Relaxed structures: amorphous Si63Al30Y7 oxide

A learned potential made each cell by melting and quenching, and set its density. DFT then relaxed only the atoms.

A cell of the glass (Al8O51Si18Y2), relaxed in r2SCAN:
79
Lattice="10.3955 0 0 0 10.3955 0 0 0 10.3955" pbc="T T T"
Al 1.966 3.557 0.072
Al 4.261 1.583 0.152
O 3.429 2.972 1.025
O 6.239 5.522 1.002
O 8.195 0.099 1.133
O 5.491 0.763 1.07
O 0.597 3.596 1.125
Si 6.786 0.415 1.921
O 3.811 6.112 1.938
O 1.573 7.575 2.057
O 9.198 7.926 2.139
Si 5.342 5.716 2.333
Si 0.56 4.118 2.645
Al 3.563 3.436 2.759
O 0.003 5.636 2.845
Si 2.963 7.232 2.807
Si 0.13 7.264 2.788
O 3.985 8.524 2.856
O 6.603 9.416 2.858
O 7.105 1.618 2.988
O 5.152 4.292 3.15
O 2.034 4.012 3.27
O 5.933 6.885 3.309
O 9.905 3.198 3.568
Si 5.454 8.438 3.559
Al 8.745 8.848 3.577
Al 8.707 1.792 3.759
O 9.261 0.142 3.919
O 3.92 2.198 3.969
O 0.076 8.126 4.2
O 2.65 6.639 4.264
O 7.955 8.084 4.941
O 8.014 2.831 5.036
Y 5.911 2.864 4.979
O 5.208 8.887 5.093
O 2.028 0.569 5.168
Si 3.183 1.62 5.334
Al 9.385 3.933 5.297
O 8.906 5.58 5.411
Y 0.301 9.808 5.653
O 4.664 0.967 5.903
Al 2.554 6.595 5.969
Si 8.171 6.886 5.99
O 2.898 2.855 6.332
Si 5.141 9.851 6.385
O 0.083 3.378 6.459
O 1.89 8.194 6.453
O 4.142 6.331 6.562
O 6.729 6.39 6.552
O 9.115 0.424 6.743
O 6.594 9.977 7.043
O 5.539 4.104 7.076
Al 1.569 3.54 7.227
O 6.947 2.102 7.321
O 1.758 5.468 7.258
Si 5.435 5.786 7.257
O 8.963 7.496 7.315
Si 7.749 0.65 7.496
O 4.079 9.323 7.491
Si 2.565 8.845 7.782
O 1.601 10.161 8.085
Si 6.068 3.064 8.309
Si 1.684 6.198 8.796
O 2.505 7.621 8.85
O 1.566 2.527 8.917
O 5.485 6.038 8.867
Si 9.146 7.302 8.924
O 7.947 0.601 9.097
O 4.916 2.3 9.088
O 0.148 6.524 9.156
Si 1.49 0.864 9.334
O 6.961 3.973 9.327
O 7.986 6.406 9.603
O 9.183 8.748 9.639
O 2.296 5.069 9.726
Si 6.682 5.504 9.84
O 0.06 0.597 10.071
Si 8.978 10.279 10.106
O 2.802 0.66 10.217

A cell of the glass (Al8O51Si18Y2), relaxed in r2SCAN:
79
Lattice="10.3955 0 0 0 10.3955 0 0 0 10.3955" pbc="T T T"
O 6.653 9.133 0.023
Si 9.767 6.123 0.118
O 2.479 1.723 0.331
Si 0.037 9.214 0.279
O 8.246 5.619 0.388
Si 0.958 2.241 0.482
Al 4.165 1.483 0.603
Si 5.286 9.634 0.627
O 0.901 3.793 0.845
O 5.048 2.908 1.039
Al 4.815 4.691 1.006
O 3.131 5.116 1.097
O 4.487 8.451 1.365
O 0.07 1.437 1.545
O 0.487 6.199 1.46
O 5.38 0.571 1.654
Si 1.676 4.937 1.66
O 0.296 9.02 1.827
O 7.896 2.089 2.108
Al 6.173 2.149 2.328
O 5.808 4.932 2.376
Al 0.898 7.64 2.644
Si 9.324 1.689 2.697
O 2.554 7.339 2.802
Si 3.991 8.093 2.896
O 1.554 4.571 3.217
O 9.22 0.234 3.415
O 7.675 6.4 3.482
Si 6.115 5.883 3.595
O 5.13 7.164 3.589
O 9.95 2.823 3.695
O 3.901 9.47 3.692
O 9.878 7.783 3.858
O 5.755 2.503 3.955
Si 10.031 9.505 4.216
Si 0.442 4.036 4.281
O 1.214 9.579 4.357
Si 8.868 6.557 4.541
O 9.894 5.316 4.601
O 2.613 1.557 4.702
Al 2.804 10.252 4.735
O 5.993 5.017 4.964
Si 5.637 3.441 5.256
O 1.363 3.65 5.567
O 9.274 9.51 5.624
O 4.102 3.436 5.81
O 3.061 7.494 5.826
Si 2.695 2.652 5.854
O 8.277 6.93 5.966
O 6.647 2.957 6.429
O 3.537 10.006 6.395
Si 4.063 8.474 6.694
O 5.63 8.204 6.783
O 9.285 3.463 6.937
Al 7.234 7.637 7.128
O 0.633 8.05 7.071
Si 9.874 9.186 7.068
Si 2.068 7.222 7.151
O 2.357 2.197 7.386
O 1.928 5.707 7.447
Si 7.836 3.121 7.527
O 0.079 0.142 7.707
O 8.438 8.868 7.845
Y 0.729 3.972 7.859
O 3.128 8.197 8.084
O 7.954 1.74 8.388
Y 2.471 0.178 8.452
O 7.417 4.345 8.534
O 7.306 6.988 8.804
Al 9.42 1.014 8.863
O 0.024 5.429 9.299
O 0.279 2.13 9.412
Si 7.104 5.518 9.568
Al 8.035 8.589 9.591
O 4.357 0.08 9.897
O 1.348 9.475 9.874
O 5.614 5.422 10.078
O 9.158 10.103 10.095
O 9.545 7.775 10.286

A cell of the glass (Al8O51Si18Y2), relaxed in r2SCAN:
79
Lattice="10.3955 0 0 0 10.3955 0 0 0 10.3955" pbc="T T T"
Al 6.485 2.654 0.047
O 9.56 7.93 0.276
O 4.916 3.569 0.416
O 7.282 4.283 0.441
Al 9.013 4.678 0.457
Al 5.756 5.153 0.611
Si 3.371 3.138 0.652
O 9.967 3.312 0.813
O 3.376 1.546 0.919
Si 10.347 1.77 0.951
O 9.111 0.782 1.238
O 2.125 9.543 1.306
O 6.635 1.582 1.358
Si 2.516 7.984 1.356
O 1.218 7.044 1.54
Si 9.994 7.232 1.68
O 2.766 4.051 1.842
Si 2.421 0.623 1.861
O 9.219 5.794 1.862
O 1.073 1.474 2.119
O 5.455 5.882 2.15
Si 7.923 1.27 2.267
O 3.502 7.627 2.595
O 9.667 8.18 2.944
O 8.453 2.579 3.049
O 3.238 0.405 3.235
Si 4.412 6.454 3.197
O 7.543 0.176 3.387
Si 2.402 4.194 3.398
O 1.001 4.812 3.803
Y 8.64 4.435 3.898
O 3.539 5.271 3.956
O 2.764 2.839 4.166
O 7.394 7.705 4.2
O 5.177 1.886 4.258
Si 3.564 1.474 4.376
Si 9.005 7.834 4.388
Al 6.453 0.532 4.628
O 4.997 6.982 4.636
O 6.659 4.201 4.805
O 9.477 6.34 4.811
Si 6.141 8.044 5.144
O 5.602 9.525 5.065
Si 5.877 2.976 5.438
Al 0.61 5.52 5.403
O 9.327 8.878 5.563
O 3.309 0.784 5.783
O 9.871 4.077 5.829
O 1.223 7.276 5.897
O 6.768 1.695 5.971
O 0.925 1.85 5.999
Y 4.148 5.444 6.25
O 4.739 3.474 6.423
O 1.989 5.136 6.611
Al 0.291 8.614 6.568
Si 1.992 0.864 6.722
O 6.316 7.575 6.69
Si 10.205 2.779 6.759
O 1.371 9.828 7.008
O 9.031 1.826 7.207
Al 1.742 6.659 7.485
Al 7.457 1.302 7.62
O 7.203 9.981 7.627
O 3.426 6.923 7.935
Si 6.763 8.514 7.992
O 2.486 1.542 8.098
O 0.503 3.334 8.131
O 0.267 7.533 8.179
O 8.024 7.702 8.597
O 6.712 2.185 8.855
O 5.417 8.492 8.924
Si 1.511 2.447 9.004
Si 9.4 7.181 9.236
Si 4.363 7.307 9.246
O 9.442 5.608 9.46
O 5.219 6.016 9.628
O 2.464 3.504 9.782
O 0.73 1.396 9.965
O 3.283 7.68 10.374

A cell of the glass (Al10O52Si17Y2), relaxed in r2SCAN:
81
Lattice="10.4333 0 0 0 10.4333 0 0 0 10.4333" pbc="T T T"
Al 1.694 7.151 0.001
O 0.063 8.025 0.183
Si 7.098 4.375 0.359
O 7.234 8.272 0.494
O 3.932 2.217 0.833
O 5.774 0.29 0.863
Y 2.592 4.186 0.913
O 1.279 0.046 0.961
Al 10.101 3.885 1.204
O 8.457 4.278 1.21
O 5.916 3.817 1.256
Al 8.956 8.185 1.264
O 2.542 6.639 1.437
O 1.019 2.627 1.457
Al 6.006 9.212 1.71
O 4.658 8.134 1.934
O 8.934 9.814 1.865
Si 1.242 1.125 2.113
Al 4.976 2.764 2.255
O 0.583 4.95 2.301
O 8.885 7.154 2.627
Si 3.357 7.495 2.595
O 3.724 3.958 2.781
O 2.537 0.858 3.076
O 2.284 8.614 3.121
O 0.009 1.006 3.158
Si 9.139 0.08 3.282
O 6.551 9.625 3.288
O 5.619 1.775 3.471
O 3.653 6.395 3.767
Si 0.478 4.969 3.935
O 8.077 1.048 3.991
Si 2.615 9.947 4.027
Si 6.484 0.581 4.139
Si 3.474 4.83 4.161
Al 9.19 7.439 4.264
O 9.547 9.25 4.445
O 9.656 4.142 4.495
O 1.913 4.514 4.54
O 0.279 6.479 4.682
O 4.016 9.712 4.67
O 1.485 10.096 5.196
O 4.471 4.333 5.286
O 6.18 0.32 5.698
O 8.374 6.906 5.743
Si 0.093 9.625 5.802
O 5.919 7.966 6.015
Al 5.039 9.464 6.031
Y 8.463 4.244 6.21
O 9.748 0.418 6.504
Al 0.603 6.617 6.496
O 6.657 5.485 6.697
Si 7.02 7.083 6.678
O 0.187 8.297 6.689
Al 5.324 4.342 6.768
O 6.542 3.026 7.027
O 2.217 6.258 6.996
O 10.125 5.242 7.421
O 4.027 9.335 7.459
O 9.831 2.729 7.756
Si 9.494 1.078 7.955
O 1.842 3.803 7.994
O 4.273 4.771 8.07
Si 2.74 5.194 8.069
O 7.924 1.145 8.336
O 7.283 7.499 8.267
Si 0.281 3.986 8.367
Si 6.797 2.313 8.479
O 10.388 0.285 9.002
Si 3.818 9.038 8.985
O 5.429 1.756 9.089
O 7.379 3.498 9.425
O 2.251 8.526 9.437
O 4.975 7.982 9.545
O 2.326 5.73 9.582
Si 6.505 7.382 9.708
O 3.69 10.43 9.797
O 0.178 4.162 9.961
Al 0.815 9.627 10.018
O 6.65 5.86 10.236
Si 4.726 1.069 10.387

A cell of the glass (Al8O51Si18Y2), relaxed in r2SCAN:
79
Lattice="10.3955 0 0 0 10.3955 0 0 0 10.3955" pbc="T T T"
O 10.004 1.777 0.02
O 3.504 5.154 0.186
O 8.853 4.432 0.293
Si 2.943 9.133 0.597
O 2.848 0.351 0.889
O 0.161 7.363 0.996
O 8.607 10.194 0.999
Si 4.132 1.387 1.072
O 3.214 2.69 1.195
O 6.655 8.42 1.208
O 6.048 5.77 1.431
Y 1.107 2.196 1.554
Al 3.265 4.332 1.777
Si 8.876 4.401 1.881
Si 7.773 9.266 2.04
O 2.771 8.488 2.065
O 4.96 1.102 2.426
O 9.738 3.146 2.484
Si 10.029 7.225 2.504
O 9.408 5.741 2.615
O 7.45 3.98 2.663
O 4.657 4.107 2.744
O 1.802 4.375 2.769
Si 6.043 4.883 2.78
O 8.827 8.295 2.783
O 7.076 10.244 3.126
O 0.871 7.531 3.535
Si 2.209 8.476 3.606
Si 5.773 0.602 3.751
O 1.868 2.132 3.861
O 1.798 9.938 4.199
O 9.963 0.923 4.289
Y 8.681 2.582 4.33
Si 1.635 3.756 4.268
O 6.122 5.449 4.289
O 3.453 7.93 4.496
O 6.444 1.749 4.716
O 4.741 10.19 4.7
Si 1.102 0.906 4.771
O 6.245 8.175 4.785
O 0.276 3.652 5.21
O 2.667 4.531 5.241
O 8.421 6.285 5.239
Si 4.763 8.629 5.231
Si 7.148 5.355 5.549
Al 7.572 7.717 5.787
O 7.406 3.797 5.909
O 1.277 1.392 6.3
Al 6.094 2.596 6.287
O 4.574 3.347 6.413
Si 3.388 4.344 6.691
O 6.518 6.303 6.761
O 4.629 8.342 6.821
Al 0.725 2.966 6.906
O 8.336 8.783 6.856
O 3.819 5.646 7.548
Al 5.061 6.854 7.59
O 2.17 3.832 7.721
O 6.339 1.85 7.819
O 9.855 3.258 7.995
Si 8.481 9.016 8.419
O 8.887 0.144 8.757
O 1.217 6.302 9.15
O 9.637 8.078 9.073
O 6.974 8.86 9.091
Si 6.138 2.301 9.341
Al 2.142 4.859 9.348
O 5.527 6.835 9.394
O 5.805 3.864 9.534
Al 9.916 3.462 9.681
Si 0.585 7.587 9.848
O 1.768 8.738 9.966
O 4.99 1.408 10.119
Si 8.698 0.866 10.179
O 7.473 1.9 10.19
Si 5.923 8.283 10.167
O 1.147 3.785 10.324
Al 5.295 5.298 10.322
O 4.431 8.897 10.378

A cell of the glass (Al8O51Si18Y2), relaxed in r2SCAN:
79
Lattice="10.3955 0 0 0 10.3955 0 0 0 10.3955" pbc="T T T"
Al 8.149 0.771 0.102
O 4.556 2.571 0.149
O 6.449 4.528 0.208
O 1.342 9.153 0.166
Al 4.819 0.866 0.325
Si 3.998 6.758 0.37
O 8.106 7.55 0.445
O 3.943 5.155 0.675
O 5.523 7.233 0.666
Si 5.019 3.944 0.838
O 6.473 0.717 0.943
O 3.585 10.26 1.036
Si 2.472 9.121 1.344
O 3.074 7.619 1.414
O 0.188 3.06 1.543
Si 6.903 7.492 1.507
O 8.727 0.077 1.607
O 6.654 8.893 2.329
Si 7.262 10.381 2.281
O 5.013 3.559 2.459
O 2.478 2.606 2.658
O 7.216 6.398 2.689
O 1.786 9.37 2.845
Si 0.879 2.653 2.945
Si 3.853 2.971 3.419
O 0.431 1.146 3.492
O 7.042 0.822 3.617
Si 1.116 10.206 4.022
O 4.341 1.51 4.066
Si 7.996 6.484 4.12
O 0.598 3.618 4.212
O 9.176 5.371 4.255
O 8.675 7.945 4.278
O 3.455 4.002 4.589
O 4.269 9.093 4.562
Si 3.962 0.241 4.941
Al 7.67 1.491 5.086
O 8.65 2.874 5.055
Si 9.681 4.083 5.082
O 4.201 6.507 5.107
O 2.309 0.226 5.186
O 0.351 9.38 5.267
O 7.035 6.209 5.376
Al 9.002 8.895 5.644
Si 3.919 5.025 5.747
Si 4.208 7.966 5.764
O 8.239 0.032 5.916
O 5.319 4.377 6.261
O 6.472 1.847 6.381
O 4.502 0.246 6.474
O 10.034 4.45 6.672
O 2.766 8.126 6.675
O 5.517 8.177 6.722
Al 1.61 9.559 6.692
O 2.876 5.284 6.934
Al 6.81 6.929 6.892
Si 5.729 3.089 7.121
O 8.221 8.084 7.13
Y 6.779 10.054 7.51
O 4.266 2.516 7.655
Si 3.982 0.953 7.862
Al 2.383 6.596 7.947
O 2.47 0.363 7.979
O 0.455 9.349 8.009
Si 10.15 4.912 8.234
O 6.757 3.523 8.276
O 0.616 6.338 8.299
O 6.406 6.139 8.374
O 8.685 5.299 8.913
O 4.986 0.345 8.976
Si 7.07 4.88 9.123
Y 9.285 8.027 9.193
O 8.127 10.031 9.164
O 0.383 3.86 9.289
O 3.393 7.006 9.28
Al 1.246 10.329 9.287
O 0.813 1.404 9.971
O 8.768 2.34 10.147
Si 10.328 2.683 10.351
